Relaxed structures from a DFT study of Be on In's site at the In core of the 30° Shockley partial in InP (F-43m)

They can include metastable forms and reference structures, such as a clean host or a free molecule. Learned potentials proposed many of the starting structures, and made any amorphous part.

The defect in the dipole's cell (BeIn287P288, charge +2, net moment 1 μB), relaxed in r2SCAN:
576
Lattice="22.3452 -20.4671 0.9988 21.172 20.4671 -0.9253 0 0 16.707" pbc="T T T"
P 13.005 9.789 -0.401
P 27.514 9.783 -0.252
In 15.43 10.638 -0.278
In 29.914 10.635 -0.336
P 15.458 13.207 -0.261
P 17.894 6.393 -0.223
P 25.145 6.377 -0.184
In 20.312 7.232 -0.186
In 27.544 7.234 -0.241
P 20.283 9.787 -0.208
In 22.696 10.632 -0.202
P 22.697 13.188 -0.169
In 25.104 14.038 -0.202
In 17.885 14.05 -0.182
P 22.815 2.969 -0.094
In 17.969 3.841 -0.147
In 25.213 3.825 -0.115
P 17.947 16.613 -0.094
P 25.126 16.592 -0.123
In 20.376 17.472 -0.071
In 15.863 0.444 0.041
P 13.525 -0.478 0.142
P 20.556 -0.426 0.054
P 27.9 -0.425 0.07
In 22.962 0.418 0.05
In 30.305 0.472 0.053
P 18.303 -3.826 0.209
In 20.711 -2.979 0.179
In 13.551 -3.033 0.293
In 28.018 -2.98 0.266
P 30.525 -7.232 0.399
P 32.958 -3.751 0.382
In 11.178 -6.564 0.481
In 32.939 -6.336 0.495
P 11.228 -4.05 0.492
P 8.742 -7.291 0.62
In 6.345 -3.009 0.734
In 35.366 -2.875 0.815
P 6.384 -0.445 0.868
In 4.049 0.467 0.984
P 42.902 -0.432 1.084
In 40.503 0.432 1.143
P 35.387 -0.299 1.171
P 4.403 3.001 1.238
In 6.858 3.83 1.302
P 6.92 6.387 1.421
In 35.898 3.881 1.477
P 35.96 6.424 1.54
P 9.972 -0.637 1.629
Be 33.552 0.716 1.643
In 9.359 7.2 1.619
P 11.893 2.921 1.719
P 33.575 2.853 1.696
In 31.161 7.269 1.714
P 31.142 9.813 1.734
In 11.793 10.665 1.668
In 14.303 3.826 1.849
P 14.244 6.384 1.768
P 28.767 6.401 1.84
P 16.65 9.795 1.82
In 26.309 10.632 1.843
In 28.805 3.852 1.895
P 21.525 6.381 1.911
In 16.667 7.234 1.854
In 23.933 7.229 1.903
P 23.903 9.783 1.885
In 19.071 10.637 1.877
P 19.087 13.198 1.907
P 26.305 13.186 1.873
In 21.504 14.047 1.927
P 19.187 2.98 1.963
P 26.428 2.968 1.977
In 21.598 3.827 1.983
P 21.558 16.606 2.012
In 23.972 17.47 1.99
P 24.213 -0.437 2.136
P 31.704 -0.284 2.131
In 12.243 0.41 2.144
In 19.359 0.431 2.146
In 26.614 0.417 2.115
In 21.936 -16.612 2.235
P 16.958 -0.423 2.191
P 19.521 -17.479 2.276
P 22.006 -14.054 2.327
In 24.426 -13.201 2.336
In 22 -6.388 2.342
P 21.941 -3.831 2.271
In 17.108 -2.976 2.302
In 24.354 -2.99 2.284
In 17.198 -13.195 2.383
P 17.2 -10.642 2.418
P 24.454 -10.639 2.371
In 19.611 -9.79 2.371
In 26.876 -9.791 2.42
P 19.588 -7.234 2.357
P 26.883 -7.223 2.392
In 14.756 -6.399 2.445
P 14.713 -3.844 2.408
P 29.301 -3.785 2.374
In 31.719 -2.86 2.415
In 29.307 -6.362 2.468
In 9.962 -3.102 2.474
P 31.726 -10.688 2.566
In 12.378 -9.814 2.561
P 12.36 -7.267 2.605
P 34.158 -7.221 2.605
In 7.535 -6.439 2.715
In 36.584 -6.378 2.805
P 7.559 -3.888 2.772
In 7.817 0.428 2.799
P 36.625 -3.802 2.874
In 39.075 -2.989 2.989
P 2.948 -0.436 3.088
In 0.558 0.438 3.137
P 39.217 -0.425 3.191
In 36.828 0.48 3.197
P 8.133 2.927 3.375
P 37.093 3.012 3.54
In 34.777 7.27 3.644
In 10.592 3.722 3.746
In 32.372 3.877 3.716
P 10.584 6.308 3.73
P 32.377 6.418 3.778
In 13 7.211 3.838
P 13.004 9.788 3.776
In 29.93 10.651 3.83
In 27.551 7.245 3.929
P 27.526 9.797 3.922
In 15.426 10.647 3.895
P 15.445 13.219 3.906
P 15.529 2.972 3.974
P 30.01 3.004 3.989
In 17.954 3.822 4.034
P 17.887 6.38 3.955
P 25.153 6.383 3.99
In 20.305 7.228 3.992
P 20.284 9.786 3.968
In 22.698 10.637 3.975
P 22.712 13.197 4.005
In 17.875 14.049 3.992
In 25.122 14.055 3.974
In 30.218 0.465 4.098
P 22.821 2.973 4.079
In 25.217 3.83 4.055
P 17.929 16.613 4.075
P 25.185 16.616 4.051
In 20.356 17.469 4.104
P 20.603 -0.432 4.221
P 27.844 -0.44 4.218
In 15.666 0.428 4.24
In 22.998 0.423 4.211
P 23.123 -17.473 4.32
In 25.548 -16.612 4.331
In 18.332 -16.604 4.37
P 25.625 -14.055 4.429
In 20.803 -13.195 4.419
P 23.219 -7.233 4.437
In 18.382 -6.39 4.448
P 18.326 -3.836 4.382
P 25.59 -3.834 4.389
In 20.728 -2.984 4.353
In 28.01 -2.994 4.429
P 13.225 -0.434 4.369
P 18.39 -14.049 4.461
In 28.051 -13.212 4.499
P 20.817 -10.638 4.457
P 28.089 -10.648 4.519
In 16.004 -9.796 4.517
In 23.234 -9.792 4.455
P 15.979 -7.246 4.514
In 25.639 -6.395 4.467
In 13.478 -2.984 4.474
P 13.602 -10.66 4.613
In 30.515 -9.806 4.633
P 30.528 -7.228 4.577
P 32.973 -3.749 4.563
In 11.115 -6.356 4.666
In 32.945 -6.342 4.668
P 11.059 -3.767 4.685
P 8.737 -7.264 4.793
In 6.431 -3.001 4.901
In 35.418 -3.001 4.988
P 6.723 -0.44 4.991
In 4.276 0.427 5.125
P 35.705 -0.438 5.345
P 42.828 -0.435 5.257
In 40.435 0.441 5.302
P 4.439 2.981 5.402
In 6.881 3.813 5.459
P 6.93 6.376 5.582
In 35.977 3.93 5.655
P 35.977 6.464 5.73
In 33.541 0.668 5.834
In 9.362 7.2 5.787
In 11.793 10.663 5.845
P 11.842 2.887 5.926
P 33.557 3.152 5.872
P 14.23 6.361 5.949
In 31.157 7.261 5.875
P 31.141 9.807 5.899
In 14.275 3.795 6.037
P 28.762 6.401 6.014
In 16.656 7.222 6.028
P 16.645 9.787 5.99
In 26.307 10.627 6.017
P 19.193 2.979 6.135
In 28.796 3.855 6.071
P 21.527 6.38 6.085
In 23.935 7.227 6.077
P 23.902 9.781 6.061
In 19.068 10.632 6.051
P 19.087 13.194 6.075
P 26.298 13.179 6.054
In 21.505 14.047 6.097
In 23.977 17.479 6.147
P 26.422 2.969 6.152
In 21.602 3.826 6.155
P 21.563 16.608 6.174
P 16.977 -0.432 6.287
P 24.201 -0.438 6.317
P 31.371 -0.442 6.289
In 19.372 0.43 6.278
In 26.598 0.421 6.287
P 19.503 -17.476 6.449
In 21.921 -16.611 6.412
P 21.996 -14.055 6.502
In 24.414 -13.2 6.514
P 24.444 -10.642 6.547
P 19.588 -7.228 6.541
In 22.001 -6.387 6.522
P 14.714 -3.854 6.533
P 21.939 -3.831 6.454
In 17.106 -2.984 6.457
In 24.352 -2.991 6.461
In 17.216 -13.172 6.563
P 17.206 -10.624 6.604
In 19.618 -9.782 6.552
In 26.867 -9.804 6.599
P 26.862 -7.242 6.569
In 14.761 -6.407 6.6
In 29.285 -6.401 6.648
P 29.252 -3.832 6.553
In 31.681 -2.996 6.615
In 12.106 0.403 6.565
P 31.726 -10.69 6.739
In 12.377 -9.821 6.692
P 12.362 -7.275 6.692
P 34.158 -7.224 6.784
In 7.529 -6.453 6.901
In 9.927 -3.101 6.914
In 36.589 -6.403 6.999
P 7.528 -3.907 6.992
P 36.637 -3.831 7.09
In 39.084 -3.004 7.176
P 2.975 -0.424 7.174
In 0.577 0.439 7.247
In 7.675 0.443 7.225
P 39.267 -0.442 7.405
In 36.905 0.48 7.493
P 8.087 2.962 7.576
P 9.929 -0.628 7.739
P 37.096 3.02 7.734
In 34.772 7.309 7.833
In 10.559 3.74 7.942
P 10.573 6.32 7.909
In 32.333 3.944 7.99
P 32.363 6.476 7.972
In 12.995 7.211 8.014
P 13.004 9.786 7.952
In 29.917 10.63 7.999
P 15.559 2.977 8.148
P 17.894 6.394 8.13
In 27.545 7.233 8.11
P 20.282 9.788 8.145
P 27.516 9.782 8.099
In 15.431 10.632 8.073
P 15.46 13.199 8.088
P 29.993 3.006 8.169
In 17.971 3.841 8.206
In 25.212 3.823 8.237
P 25.146 6.375 8.167
In 20.313 7.232 8.168
In 22.696 10.632 8.152
P 22.695 13.189 8.183
In 17.888 14.041 8.168
In 25.102 14.038 8.151
P 25.123 16.593 8.23
P 22.814 2.968 8.257
P 17.955 16.604 8.252
In 20.383 17.47 8.28
P 27.784 -0.45 8.404
P 20.557 -0.427 8.401
In 15.866 0.444 8.395
In 22.963 0.417 8.388
In 30.142 0.471 8.351
P 23.129 -17.475 8.483
In 25.557 -16.617 8.489
In 20.71 -2.979 8.529
P 13.526 -0.478 8.496
In 18.34 -16.602 8.555
P 25.627 -14.06 8.594
P 18.394 -14.049 8.64
In 20.806 -13.197 8.6
P 20.819 -10.641 8.635
In 23.234 -9.796 8.635
P 23.216 -7.239 8.616
In 18.37 -6.38 8.626
In 25.633 -6.402 8.646
P 18.303 -3.825 8.561
P 25.577 -3.843 8.567
In 13.552 -3.033 8.646
In 27.993 -3.003 8.615
In 28.058 -13.229 8.667
P 28.088 -10.662 8.694
In 15.992 -9.78 8.698
P 15.96 -7.227 8.696
P 13.579 -10.612 8.793
In 30.514 -9.819 8.811
P 30.524 -7.241 8.756
In 11.179 -6.565 8.832
P 11.229 -4.05 8.844
P 32.971 -3.765 8.759
In 32.945 -6.358 8.853
P 8.743 -7.295 8.965
In 6.344 -3.011 9.087
In 35.414 -2.966 9.179
P 6.38 -0.446 9.219
In 4.044 0.466 9.334
P 42.927 -0.435 9.427
In 40.537 0.435 9.479
P 35.628 -0.405 9.551
P 4.401 2.999 9.59
In 6.855 3.828 9.655
P 6.918 6.384 9.774
In 35.956 3.928 9.851
P 35.978 6.463 9.901
P 9.97 -0.637 9.983
In 9.357 7.195 9.973
In 11.793 10.655 10.024
P 11.892 2.92 10.072
P 33.543 3.16 10.075
P 14.244 6.383 10.121
In 31.14 7.304 10.068
P 31.136 9.84 10.085
In 14.303 3.825 10.202
P 28.762 6.399 10.196
In 16.667 7.233 10.208
P 16.649 9.794 10.176
P 23.905 9.782 10.238
In 19.071 10.635 10.232
In 26.312 10.631 10.196
P 26.305 13.185 10.225
P 19.19 2.98 10.316
P 26.422 2.97 10.334
In 21.601 3.824 10.338
In 28.801 3.85 10.274
P 21.528 6.38 10.264
In 23.938 7.226 10.258
P 19.086 13.196 10.263
In 21.503 14.047 10.281
In 23.971 17.47 10.345
P 21.557 16.606 10.368
P 31.303 -0.453 10.468
P 16.964 -0.421 10.544
P 24.177 -0.444 10.49
In 12.242 0.409 10.497
In 19.368 0.431 10.5
In 26.564 0.42 10.476
In 33.538 0.681 10.51
P 19.523 -17.478 10.625
In 21.938 -16.615 10.586
P 21.932 -3.834 10.624
In 24.342 -2.995 10.639
P 22.004 -14.059 10.679
In 17.216 -13.173 10.74
In 24.423 -13.21 10.69
P 24.444 -10.651 10.725
In 19.617 -9.783 10.725
P 26.856 -7.25 10.746
P 19.586 -7.23 10.711
In 21.998 -6.389 10.696
P 29.235 -3.844 10.733
In 17.11 -2.974 10.655
P 17.206 -10.625 10.773
In 26.865 -9.812 10.774
In 14.758 -6.395 10.798
In 29.277 -6.411 10.825
P 14.715 -3.84 10.761
In 9.961 -3.103 10.827
In 31.655 -2.992 10.792
P 31.724 -10.694 10.921
In 12.379 -9.806 10.916
P 12.361 -7.26 10.959
P 34.162 -7.233 10.965
In 7.538 -6.445 11.065
P 7.559 -3.892 11.124
In 36.595 -6.414 11.17
P 36.654 -3.845 11.25
In 7.813 0.427 11.152
In 39.103 -3.014 11.349
P 2.95 -0.437 11.443
In 0.56 0.437 11.495
P 39.349 -0.459 11.556
In 36.99 0.423 11.621
P 8.131 2.926 11.728
P 37.112 2.984 11.895
In 34.782 7.288 12.01
In 10.591 3.72 12.1
P 10.582 6.305 12.085
P 13.004 9.784 12.133
In 32.344 4.009 12.177
P 32.353 6.523 12.155
In 12.999 7.207 12.192
In 29.93 10.654 12.194
P 15.53 2.972 12.328
P 30.021 2.987 12.349
P 17.888 6.38 12.309
P 25.156 6.381 12.347
In 20.307 7.227 12.346
In 27.554 7.245 12.291
P 20.285 9.786 12.322
P 27.527 9.797 12.278
In 15.427 10.64 12.256
In 22.699 10.637 12.328
P 15.448 13.21 12.279
In 25.123 14.054 12.327
P 22.824 2.972 12.437
In 17.955 3.822 12.388
In 25.22 3.827 12.421
P 22.712 13.197 12.359
In 17.877 14.042 12.354
P 17.934 16.603 12.447
P 25.184 16.616 12.406
In 20.359 17.465 12.466
P 27.742 -0.457 12.594
P 20.605 -0.431 12.581
In 15.669 0.428 12.594
In 23.001 0.423 12.583
In 30.1 0.428 12.559
P 23.122 -17.474 12.674
In 18.341 -16.608 12.728
In 25.548 -16.615 12.685
P 18.326 -3.833 12.738
P 25.567 -3.847 12.745
In 20.728 -2.983 12.71
P 13.228 -0.433 12.722
P 18.395 -14.052 12.814
P 25.624 -14.058 12.783
In 20.807 -13.198 12.774
P 20.815 -10.641 12.812
In 23.231 -9.797 12.81
P 23.21 -7.24 12.792
In 18.385 -6.386 12.803
In 25.628 -6.405 12.824
In 13.479 -2.983 12.828
In 27.981 -3.006 12.796
In 28.051 -13.216 12.854
P 28.087 -10.653 12.874
In 16.008 -9.786 12.874
P 15.981 -7.238 12.87
P 30.527 -7.236 12.931
P 32.98 -3.758 12.921
P 13.607 -10.644 12.97
In 30.514 -9.813 12.989
In 11.116 -6.354 13.021
In 32.946 -6.35 13.026
P 11.059 -3.764 13.038
P 8.737 -7.262 13.15
In 6.432 -3.004 13.254
In 35.439 -3.003 13.342
P 6.721 -0.442 13.346
In 4.274 0.426 13.482
P 42.851 -0.44 13.629
P 35.792 -0.465 13.714
In 40.466 0.437 13.702
In 33.556 0.666 13.694
P 4.438 2.98 13.758
In 6.88 3.813 13.813
P 6.93 6.376 13.938
In 35.975 3.918 14.003
P 35.983 6.456 14.081
In 9.362 7.2 14.143
P 33.571 3.131 14.216
In 11.793 10.665 14.2
P 11.842 2.887 14.28
P 14.231 6.36 14.303
In 31.15 7.28 14.28
P 31.138 9.823 14.274
In 14.275 3.795 14.391
In 28.814 3.846 14.431
P 21.528 6.38 14.44
P 28.763 6.397 14.376
In 16.656 7.22 14.383
In 23.936 7.227 14.431
P 16.646 9.784 14.35
P 23.902 9.781 14.414
In 19.069 10.631 14.407
In 26.308 10.628 14.373
P 19.089 13.192 14.437
P 26.298 13.179 14.408
P 19.194 2.979 14.49
P 26.433 2.969 14.517
In 21.602 3.826 14.512
In 21.506 14.046 14.453
P 21.564 16.606 14.535
In 23.978 17.479 14.503
P 16.978 -0.432 14.642
P 31.448 -0.398 14.618
In 19.373 0.43 14.637
P 24.205 -0.435 14.696
In 26.604 0.421 14.701
P 19.51 -17.477 14.81
In 21.926 -16.611 14.769
P 21.939 -3.83 14.812
In 17.107 -2.983 14.812
In 24.351 -2.989 14.824
P 21.999 -14.055 14.859
In 17.218 -13.174 14.916
In 24.416 -13.198 14.869
P 24.445 -10.641 14.902
In 19.619 -9.782 14.906
P 19.589 -7.228 14.897
P 26.864 -7.239 14.922
In 22.002 -6.386 14.879
P 14.714 -3.852 14.888
P 29.255 -3.825 14.902
In 31.674 -2.948 14.947
In 12.106 0.403 14.918
P 17.208 -10.625 14.958
In 26.868 -9.802 14.953
P 12.362 -7.271 15.048
In 14.762 -6.405 14.956
In 29.286 -6.392 14.998
P 31.727 -10.69 15.096
In 12.377 -9.816 15.051
P 34.158 -7.223 15.143
In 7.529 -6.454 15.258
P 7.528 -3.907 15.347
In 9.927 -3.1 15.268
In 36.584 -6.388 15.363
P 36.624 -3.816 15.467
In 39.073 -2.995 15.537
P 2.978 -0.425 15.537
In 0.581 0.438 15.621
In 7.675 0.443 15.578
P 39.237 -0.434 15.777
In 36.852 0.475 15.9
P 8.088 2.963 15.93
P 9.93 -0.628 16.092
P 37.099 3.017 16.085
In 34.771 7.298 16.183
In 10.56 3.741 16.296
P 10.574 6.321 16.263
P 32.382 6.417 16.336
In 32.394 3.866 16.379
In 12.996 7.213 16.368
P 15.558 2.977 16.502
P 30.022 3 16.524
P 23.131 -17.475 16.843
In 25.558 -16.615 16.846
In 18.337 -16.604 16.913
P 25.629 -14.057 16.949
P 25.599 -3.828 16.923
P 18.395 -14.051 16.993
In 20.806 -13.195 16.955
In 28.059 -13.224 17.022
P 28.089 -10.657 17.048
P 20.823 -10.639 16.99
In 23.238 -9.79 16.99
P 23.226 -7.232 16.97
In 18.369 -6.382 16.982
In 25.644 -6.388 17.001
P 13.579 -10.621 17.146
In 15.991 -9.785 17.051
P 15.96 -7.232 17.05
In 30.514 -9.81 17.165
